Relaxed structures: Fm-3m Au(110) on I-43m Li3NbO4(100)

6 cells of Au(110) on 1 of Li3NbO4(100), with [1-10] along [001]; the film is strained by +1.7% and −4.2% in the plane and +1.6% along its normal. The learned potential PET-MAD placed the film on the substrate, for up to three pairs of terminations. DFT then relaxed up to 6 Å on each side of the interface, with the rest of the substrate held and the rest of the film rigid, and the same atoms of each slab alone.

The interface (Au48Li60Nb20O80), relaxed in r2SCAN+rVV10:
208
Lattice="8.3594 0 0 0 8.3594 0 0 0 46.08" pbc="T T F"
O 3.274 3.271 7.146
O 5.087 5.08 7.135
Li 3.192 0.909 7.233
O 5.178 1.194 7.2
Li 0.918 3.193 7.236
O 7.164 3.179 7.201
O 1.199 5.178 7.203
Li 7.44 5.166 7.231
O 3.184 7.162 7.198
Li 5.168 7.451 7.231
Li 7.304 1.058 7.256
Li 1.058 7.301 7.26
O 1.038 1.033 7.385
O 7.321 7.318 7.383
Nb 5.292 3.066 7.475
Nb 3.071 5.291 7.476
Nb 1.186 1.184 9.228
Nb 7.175 7.173 9.226
O 5.226 3.132 9.324
O 3.135 5.228 9.324
O 3.052 1.031 9.387
Li 5.063 0.999 9.407
O 1.033 3.051 9.386
Li 7.359 3.295 9.405
Li 1 5.065 9.404
O 7.325 5.308 9.386
O 5.309 7.326 9.386
Li 3.296 7.358 9.408
O 7.407 0.953 9.454
O 0.954 7.404 9.454
Li 3.157 3.155 9.574
Li 5.204 5.2 9.579
Li 5.197 3.16 11.339
Li 3.16 5.199 11.339
O 0.947 0.946 11.374
Li 3.287 1 11.426
Li 1.003 3.285 11.423
Li 7.357 5.072 11.426
Li 5.074 7.355 11.424
O 7.413 7.413 11.376
O 5.316 1.031 11.451
O 7.328 3.043 11.45
O 1.031 5.316 11.452
O 3.044 7.327 11.452
Nb 7.181 1.179 11.594
O 3.149 3.149 11.553
O 5.21 5.21 11.553
Nb 1.179 7.181 11.594
Nb 3.001 3.001 13.417
Nb 5.358 5.358 13.417
O 7.329 1.031 13.458
O 1.031 7.329 13.458
Li 5.191 0.886 13.585
O 3.149 1.137 13.565
O 1.137 3.149 13.565
O 5.133 3.227 13.642
Li 7.473 3.169 13.585
O 3.227 5.133 13.642
Li 0.886 5.191 13.585
O 7.222 5.21 13.565
O 5.21 7.222 13.565
Li 3.169 7.473 13.585
Li 1.011 1.011 13.709
Li 7.349 7.349 13.709
Li 7.349 1.011 15.482
O 3.227 3.227 15.548
O 5.133 5.133 15.548
Li 1.011 7.349 15.482
Li 3.169 0.886 15.606
O 5.21 1.137 15.626
O 7.222 3.149 15.626
Li 0.886 3.169 15.606
O 1.137 5.21 15.626
Li 7.473 5.191 15.606
O 3.149 7.222 15.626
Li 5.191 7.473 15.606
O 1.031 1.031 15.733
O 7.329 7.329 15.733
Nb 5.358 3.001 15.774
Nb 3.001 5.358 15.774
Nb 1.179 1.179 17.596
O 5.21 3.149 17.638
O 3.149 5.21 17.638
Nb 7.181 7.181 17.596
O 3.042 1.031 17.744
O 1.031 3.042 17.744
O 7.329 5.317 17.744
O 5.317 7.329 17.744
Li 5.066 1.011 17.764
O 7.406 0.953 17.822
Li 7.349 3.293 17.764
Li 1.011 5.066 17.764
Li 3.293 7.349 17.764
O 0.953 7.406 17.822
Li 3.169 3.169 17.889
Li 5.191 5.191 17.889
O 0.953 0.953 19.728
Li 5.191 3.169 19.661
Li 3.169 5.191 19.661
O 7.406 7.406 19.728
Li 3.293 1.011 19.786
O 5.317 1.031 19.806
O 7.329 3.042 19.806
Li 1.011 3.293 19.786
Li 7.349 5.066 19.786
O 1.031 5.317 19.806
O 3.042 7.329 19.806
Li 5.066 7.349 19.786
O 3.149 3.149 19.912
O 5.21 5.21 19.912
Nb 7.181 1.179 19.954
Nb 1.179 7.181 19.954
O 7.334 1.031 21.817
Nb 3.009 3.008 21.777
Nb 5.356 5.357 21.779
O 1.027 7.337 21.815
Li 5.187 0.895 21.949
O 3.15 1.143 21.927
O 1.141 3.149 21.927
Li 7.47 3.174 21.948
Li 0.887 5.183 21.945
O 7.221 5.209 21.924
O 5.21 7.223 21.925
Li 3.177 7.48 21.948
Li 1.022 1.028 22.033
O 5.131 3.227 22.004
O 3.229 5.128 21.995
Li 7.336 7.344 22.041
Li 7.335 1.021 23.836
Li 1.024 7.324 23.789
O 3.22 3.223 23.928
O 5.13 5.133 23.907
Li 3.178 0.902 23.993
O 5.218 1.141 23.985
Li 0.89 3.191 23.958
O 7.236 3.151 24.001
O 1.136 5.217 23.982
Li 7.477 5.201 23.993
O 3.137 7.233 23.986
Li 5.178 7.482 23.98
O 1.044 1.052 24.093
Nb 5.367 3.001 24.149
Nb 3.002 5.364 24.144
O 7.335 7.325 24.076
Nb 1.117 1.11 25.937
Nb 7.21 7.241 25.931
O 5.214 3.156 25.996
O 3.142 5.218 25.988
O 2.991 1.003 26.148
Li 3.121 3.148 26.115
Li 7.378 3.34 26.126
O 7.376 5.372 26.131
Li 3.248 7.366 26.103
O 5.336 7.358 26.099
O 7.47 0.888 26.221
Li 5.065 1.025 26.245
O 1.004 3.007 26.211
Li 1.032 5.15 26.211
Li 5.187 5.206 26.272
O 0.945 7.435 26.275
Au 0.95 3.015 28.707
Au 0.952 7.213 28.698
Au 6.513 3.014 28.839
Au 3.746 3.019 28.862
Au 3.744 7.202 28.878
Au 6.517 7.209 28.871
Au 2.336 0.937 30.096
Au 7.921 0.942 30.104
Au 2.333 5.112 30.074
Au 5.13 5.107 30.139
Au 7.923 5.11 30.072
Au 5.128 0.936 30.155
Au 0.947 3.033 31.57
Au 0.944 7.199 31.556
Au 3.727 3.029 31.691
Au 6.523 3.03 31.677
Au 3.728 7.203 31.695
Au 6.519 7.202 31.694
Au 2.32 0.934 33.091
Au 5.124 0.941 33.113
Au 7.923 0.936 33.092
Au 2.321 5.117 33.089
Au 5.124 5.113 33.108
Au 7.923 5.115 33.088
Au 0.942 3.024 34.601
Au 3.728 3.024 34.601
Au 6.515 3.024 34.601
Au 0.942 7.204 34.601
Au 3.728 7.204 34.601
Au 6.515 7.204 34.601
Au 2.336 0.932 36.039
Au 5.123 0.932 36.039
Au 7.909 0.932 36.039
Au 2.336 5.112 36.039
Au 5.123 5.112 36.039
Au 7.909 5.112 36.039
Au 0.943 3.02 37.636
Au 3.729 3.02 37.636
Au 6.516 3.02 37.636
Au 0.943 7.199 37.636
Au 3.729 7.199 37.636
Au 6.516 7.199 37.636
Au 2.338 0.93 38.933
Au 5.125 0.93 38.933
Au 7.911 0.93 38.933
Au 2.338 5.11 38.933
Au 5.125 5.11 38.933
Au 7.911 5.11 38.933

The strained slab of Fm-3m Au(110) alone (Au48), relaxed in r2SCAN+rVV10:
48
Lattice="8.3594 0 0 0 8.3594 0 0 0 24" pbc="T T F"
Au 0.945 3.033 6.981
Au 3.732 3.033 6.981
Au 6.518 3.033 6.981
Au 0.945 7.213 6.981
Au 3.732 7.213 6.981
Au 6.518 7.213 6.981
Au 2.338 0.944 8.263
Au 5.124 0.944 8.263
Au 7.911 0.944 8.263
Au 2.338 5.123 8.263
Au 5.124 5.123 8.263
Au 7.911 5.123 8.263
Au 0.943 3.034 9.819
Au 3.729 3.034 9.819
Au 6.516 3.034 9.819
Au 0.943 7.213 9.819
Au 3.729 7.213 9.819
Au 6.516 7.213 9.819
Au 2.335 0.944 11.249
Au 5.122 0.944 11.249
Au 7.908 0.944 11.249
Au 2.335 5.124 11.249
Au 5.122 5.124 11.249
Au 7.908 5.124 11.249
Au 0.941 3.034 12.756
Au 3.728 3.034 12.756
Au 6.514 3.034 12.756
Au 0.941 7.214 12.756
Au 3.728 7.214 12.756
Au 6.514 7.214 12.756
Au 2.336 0.942 14.194
Au 5.122 0.942 14.194
Au 7.909 0.942 14.194
Au 2.336 5.122 14.194
Au 5.122 5.122 14.194
Au 7.909 5.122 14.194
Au 0.942 3.029 15.791
Au 3.729 3.029 15.791
Au 6.515 3.029 15.791
Au 0.942 7.209 15.791
Au 3.729 7.209 15.791
Au 6.515 7.209 15.791
Au 2.338 0.94 17.088
Au 5.125 0.94 17.088
Au 7.911 0.94 17.088
Au 2.338 5.12 17.088
Au 5.125 5.12 17.088
Au 7.911 5.12 17.088
